Relaxed structures: Fm-3m MgO(100) on P63/mmc SrAgP(10-10)

4 cells of MgO(100) on 1 of SrAgP(10-10), with [001] along [1-210]; the film is strained by +5.0% and −1.4% in the plane and −0.6% along its normal. The learned potential PET-MAD placed the film on the substrate, for up to three pairs of terminations. DFT then relaxed up to 6 Å on each side of the interface, with the rest of the substrate held and the rest of the film rigid, and the same atoms of each slab alone.

The interface (12 Ag, 36 Mg, 36 O, 12 P and 12 Sr atoms), relaxed in r2SCAN+rVV10:
108
Lattice="4.394 0 0 0 8.2512 0 0 0 56" pbc="T T F"
Ag 2.198 6.186 6.724
P 0.002 6.184 7.706
Sr 2.201 0.007 9.037
Sr 2.197 4.12 9.035
P 4.393 2.064 10.136
Ag 4.392 6.186 10.237
Ag 2.199 2.063 11.499
P 2.195 6.192 11.499
Sr 0 0 12.764
Sr 0 4.126 12.764
P 2.197 2.063 14.032
Ag 2.197 6.188 14.032
Ag 0 2.063 15.301
P 0 6.188 15.301
Sr 2.197 0 16.569
Sr 2.197 4.126 16.569
P 0 2.063 17.838
Ag 0 6.188 17.838
Ag 2.197 2.063 19.106
P 2.197 6.188 19.106
Sr 0 0 20.374
Sr 0 4.126 20.374
P 2.197 2.063 21.643
Ag 2.197 6.188 21.643
Ag 0 2.063 22.911
P 0 6.188 22.911
Sr 2.197 0 24.18
Sr 2.197 4.126 24.18
P 0 2.063 25.438
Ag 0 6.189 25.444
Ag 2.197 2.063 26.699
P 2.197 6.189 26.794
Sr 0 0.002 27.918
Sr 0 4.125 27.918
P 2.197 2.064 29.218
Ag 0 2.064 30.271
O 0.003 2.065 32.623
Mg 2.2 2.065 32.581
O 2.2 4.138 32.633
O 0.003 6.191 32.602
O 2.2 8.244 32.633
Mg 0.003 4.153 32.667
Mg 2.2 6.191 32.657
Mg 0.003 8.229 32.667
O 0.003 0.003 34.723
Mg 2.2 0.009 34.714
Mg 0.003 2.065 34.725
O 2.2 2.065 34.71
O 0.003 4.128 34.723
Mg 2.2 4.122 34.714
Mg 0.003 6.191 34.726
O 2.2 6.191 34.727
Mg 0.003 0.002 36.806
O 2.2 0.004 36.801
O 0.003 2.065 36.801
Mg 2.2 2.065 36.801
Mg 0.003 4.128 36.806
O 2.2 4.127 36.801
O 0.003 6.191 36.803
Mg 2.2 6.191 36.803
O 0.003 0.002 38.885
Mg 2.2 0.002 38.885
Mg 0.003 2.065 38.885
O 2.2 2.065 38.885
O 0.003 4.128 38.885
Mg 2.2 4.128 38.885
Mg 0.003 6.191 38.885
O 2.2 6.191 38.885
Mg 0.003 0.002 40.964
O 2.2 0.002 40.964
O 0.003 2.065 40.964
Mg 2.2 2.065 40.964
Mg 0.003 4.128 40.964
O 2.2 4.128 40.964
O 0.003 6.191 40.964
Mg 2.2 6.191 40.964
O 0.003 0.002 43.043
Mg 2.2 0.002 43.043
Mg 0.003 2.065 43.043
O 2.2 2.065 43.043
O 0.003 4.128 43.043
Mg 2.2 4.128 43.043
Mg 0.003 6.191 43.043
O 2.2 6.191 43.043
O 2.199 0.001 45.109
Mg 4.392 0.001 45.124
O 0.002 2.064 45.109
Mg 2.195 2.063 45.124
O 2.199 4.126 45.109
Mg 4.392 4.126 45.124
O 0.002 6.189 45.109
Mg 2.195 6.189 45.124
Mg 2.203 -0.001 47.204
O 4.393 0 47.185
Mg 0.006 2.062 47.204
O 2.196 2.063 47.185
Mg 2.203 4.125 47.204
O 4.393 4.126 47.185
Mg 0.006 6.188 47.204
O 2.196 6.189 47.185
O 2.199 0 49.295
O 0.002 2.062 49.295
Mg 2.2 2.062 49.274
Mg 0.003 4.124 49.274
O 2.199 4.125 49.295
O 0.002 6.188 49.295
Mg 2.2 6.187 49.274
Mg 0.003 8.25 49.274

The strained slab of Fm-3m MgO(100) alone (36 Mg and 36 O atoms), relaxed in r2SCAN+rVV10:
72
Lattice="4.394 0 0 0 8.2512 0 0 0 30.24" pbc="T T F"
Mg 0.004 0.004 6.814
O 2.2 0.004 6.771
O 0.004 2.067 6.771
Mg 2.201 2.067 6.814
Mg 0.004 4.13 6.814
O 2.2 4.13 6.771
O 0.004 6.193 6.771
Mg 2.201 6.193 6.814
O 0.004 0.004 8.881
Mg 2.2 0.004 8.873
Mg 0.004 2.067 8.873
O 2.201 2.067 8.881
O 0.004 4.13 8.881
Mg 2.2 4.13 8.873
Mg 0.004 6.193 8.873
O 2.201 6.193 8.881
Mg 0.004 0.004 10.96
O 2.2 0.004 10.959
O 0.004 2.067 10.959
Mg 2.2 2.067 10.96
Mg 0.004 4.13 10.96
O 2.2 4.13 10.959
O 0.004 6.193 10.959
Mg 2.2 6.193 10.96
O 0.003 0.005 13.041
Mg 2.2 0.005 13.041
Mg 0.003 2.067 13.041
O 2.2 2.067 13.041
O 0.003 4.13 13.041
Mg 2.2 4.13 13.041
Mg 0.003 6.193 13.041
O 2.2 6.193 13.041
Mg 0.003 0.005 15.12
O 2.2 0.005 15.12
O 0.003 2.067 15.12
Mg 2.2 2.067 15.12
Mg 0.003 4.13 15.12
O 2.2 4.13 15.12
O 0.003 6.193 15.12
Mg 2.2 6.193 15.12
O 0.003 0.005 17.199
Mg 2.2 0.005 17.199
Mg 0.003 2.067 17.199
O 2.2 2.067 17.199
O 0.003 4.13 17.199
Mg 2.2 4.13 17.199
Mg 0.003 6.193 17.199
O 2.2 6.193 17.199
O 2.2 0.003 19.265
Mg 4.393 0.003 19.28
O 0.003 2.066 19.265
Mg 2.196 2.066 19.28
O 2.2 4.129 19.265
Mg 4.393 4.128 19.28
O 0.003 6.191 19.265
Mg 2.196 6.191 19.28
O 0 0.002 21.341
O 2.197 2.065 21.341
O 0 4.128 21.341
O 2.197 6.191 21.341
Mg 2.204 0.002 21.36
Mg 0.007 2.064 21.36
Mg 2.204 4.127 21.36
Mg 0.007 6.19 21.36
Mg 0.004 0.001 23.43
Mg 2.201 2.064 23.43
Mg 0.004 4.127 23.43
Mg 2.201 6.19 23.43
O 2.199 0.002 23.451
O 0.002 2.065 23.451
O 2.199 4.128 23.451
O 0.002 6.19 23.451
